Relaxed surfaces of Ti4VSiSn2 (I4/mcm)

Miller indices refer to the conventional cell with roughly a = 10.4 Å, c = 5.1 Å. A slab's termination, or an adsorbate's site, needn't be the most stable one. Unless it was free, the lattice is the bulk crystal's, which may come from another functional.

A (210) slab (20 Si, 40 Sn, 80 Ti and 20 V atoms, net moment 16.4 μB), relaxed in r2SCAN+rVV10:
160
Lattice="5.0199 0 0 0 46.4518 0 0 0 27.3107" pbc="T T F"
Ti 2.497 14.654 7.546
Ti 2.523 37.88 7.546
Sn 2.498 6.985 8.175
Sn 2.522 30.211 8.175
Sn 2.504 19.906 8.595
Ti 5.015 21.257 8.642
Sn 2.516 43.132 8.595
Ti 0.005 44.482 8.642
Sn 2.503 12.153 8.676
Sn 2.517 35.379 8.676
Ti 5.007 13.966 8.793
Ti 0.013 37.192 8.793
Si 1.226 16.222 9.083
Si 3.775 16.216 9.081
Si 1.245 39.442 9.081
Si 3.794 39.448 9.083
Ti 5.004 18.555 9.229
Ti 2.586 22.699 9.233
Ti 0.016 41.781 9.229
Ti 2.434 45.925 9.233
V 1.336 4.82 9.346
Ti 2.515 9.445 9.284
V 3.684 28.046 9.346
Ti 2.504 32.671 9.284
V 3.645 4.838 9.395
V 1.375 28.064 9.395
Sn 2.512 2.356 9.531
Sn 2.508 25.582 9.531
Ti 0.001 7.724 9.706
Ti 5.019 30.95 9.706
Ti 0.004 10.84 9.843
Ti 5.016 34.066 9.843
Sn 4.969 0.063 10.441
Sn 0.051 23.289 10.441
Ti 2.506 14.481 10.573
Ti 2.509 17.863 10.604
Ti 2.514 37.707 10.573
Ti 2.511 41.089 10.604
Ti 2.525 6.979 11.127
V 1.272 20.885 11.054
V 3.766 20.866 11.068
Ti 2.495 30.205 11.127
V 1.254 44.092 11.068
V 3.748 44.111 11.054
Ti 0.01 2.699 11.375
Sn 5.015 13.106 11.423
Ti 5.01 15.876 11.374
Ti 5.01 25.925 11.375
Sn 0.005 36.332 11.423
Ti 0.01 39.102 11.374
Sn 0.026 5.504 11.522
Si 1.246 9.247 11.489
Si 3.786 9.249 11.486
Sn 4.994 28.73 11.522
Si 1.233 32.475 11.486
Si 3.774 32.473 11.489
Ti 2.509 11.544 11.6
Ti 2.511 34.77 11.6
Ti 2.492 0.799 11.882
Ti 2.528 24.025 11.882
Ti 2.523 3.995 11.997
Sn 0.017 18.625 11.964
Ti 2.497 27.221 11.997
Sn 5.003 41.851 11.964
Sn 2.514 16.171 12.868
Sn 2.506 39.397 12.868
Ti 0.005 7.649 13.149
Ti 5.019 10.887 13.093
Ti 5.015 30.875 13.149
Ti 0.001 34.113 13.093
Ti 5.013 0.044 13.214
Ti 0.007 23.27 13.214
Sn 2.514 21.677 13.408
Sn 2.506 44.902 13.408
Ti 2.522 18.883 13.541
Ti 2.498 42.109 13.541
Si 1.258 2.327 13.659
Si 3.762 2.319 13.652
V 1.237 13.936 13.655
V 3.781 13.936 13.655
Si 1.258 25.545 13.652
Si 3.762 25.553 13.659
V 1.239 37.162 13.655
V 3.783 37.162 13.655
Ti 2.522 8.989 13.769
Ti 2.498 32.214 13.769
Sn 2.514 6.195 13.903
Sn 2.506 29.421 13.903
Ti 0.007 4.602 14.096
Ti 5.013 27.827 14.096
Ti 5.019 16.985 14.218
Ti 0.005 20.223 14.161
Ti 0.001 40.211 14.218
Ti 5.015 43.449 14.161
Sn 2.514 11.701 14.443
Sn 2.506 34.927 14.443
Ti 2.497 0.651 15.313
Sn 0.017 9.247 15.347
Ti 2.523 23.877 15.313
Sn 5.003 32.473 15.347
Ti 2.528 3.847 15.429
Ti 2.492 27.072 15.429
Ti 2.509 16.328 15.711
Ti 2.511 39.554 15.711
Si 1.246 18.625 15.822
Si 3.786 18.623 15.825
Sn 0.026 22.368 15.789
Si 1.233 41.849 15.825
Si 3.774 41.851 15.822
Sn 4.994 45.594 15.789
Ti 5.01 1.947 15.936
Ti 5.01 11.996 15.936
Sn 5.015 14.765 15.887
Ti 0.01 25.173 15.936
Ti 0.01 35.222 15.936
Sn 0.005 37.991 15.887
V 3.766 7.006 16.243
Ti 2.525 20.893 16.184
V 1.254 30.232 16.243
Ti 2.495 44.119 16.184
V 1.272 6.987 16.257
V 3.748 30.213 16.257
Ti 2.509 10.009 16.707
Ti 2.506 13.391 16.738
Ti 2.511 33.235 16.707
Ti 2.514 36.617 16.738
Sn 0.051 4.583 16.87
Sn 4.969 27.809 16.87
Ti 0.004 17.032 17.467
Ti 5.016 40.258 17.467
Ti 0.001 20.148 17.605
Ti 5.019 43.374 17.605
Sn 2.508 2.29 17.78
Sn 2.512 25.516 17.78
V 3.645 23.034 17.916
V 1.375 46.26 17.916
Ti 2.515 18.427 18.027
V 1.336 23.052 17.964
Ti 2.504 41.652 18.027
V 3.684 46.278 17.964
Ti 2.586 5.173 18.077
Ti 5.004 9.317 18.082
Ti 2.434 28.399 18.077
Ti 0.016 32.543 18.082
Si 1.226 11.65 18.228
Si 3.775 11.656 18.23
Si 1.245 34.882 18.23
Si 3.794 34.876 18.228
Ti 5.007 13.906 18.517
Ti 0.013 37.132 18.517
Sn 2.503 15.719 18.634
Sn 2.517 38.945 18.634
Ti 5.015 6.615 18.669
Sn 2.504 7.966 18.716
Ti 0.005 29.841 18.669
Sn 2.516 31.192 18.716
Sn 2.498 20.887 19.135
Sn 2.522 44.112 19.135
Ti 2.497 13.218 19.765
Ti 2.523 36.444 19.765
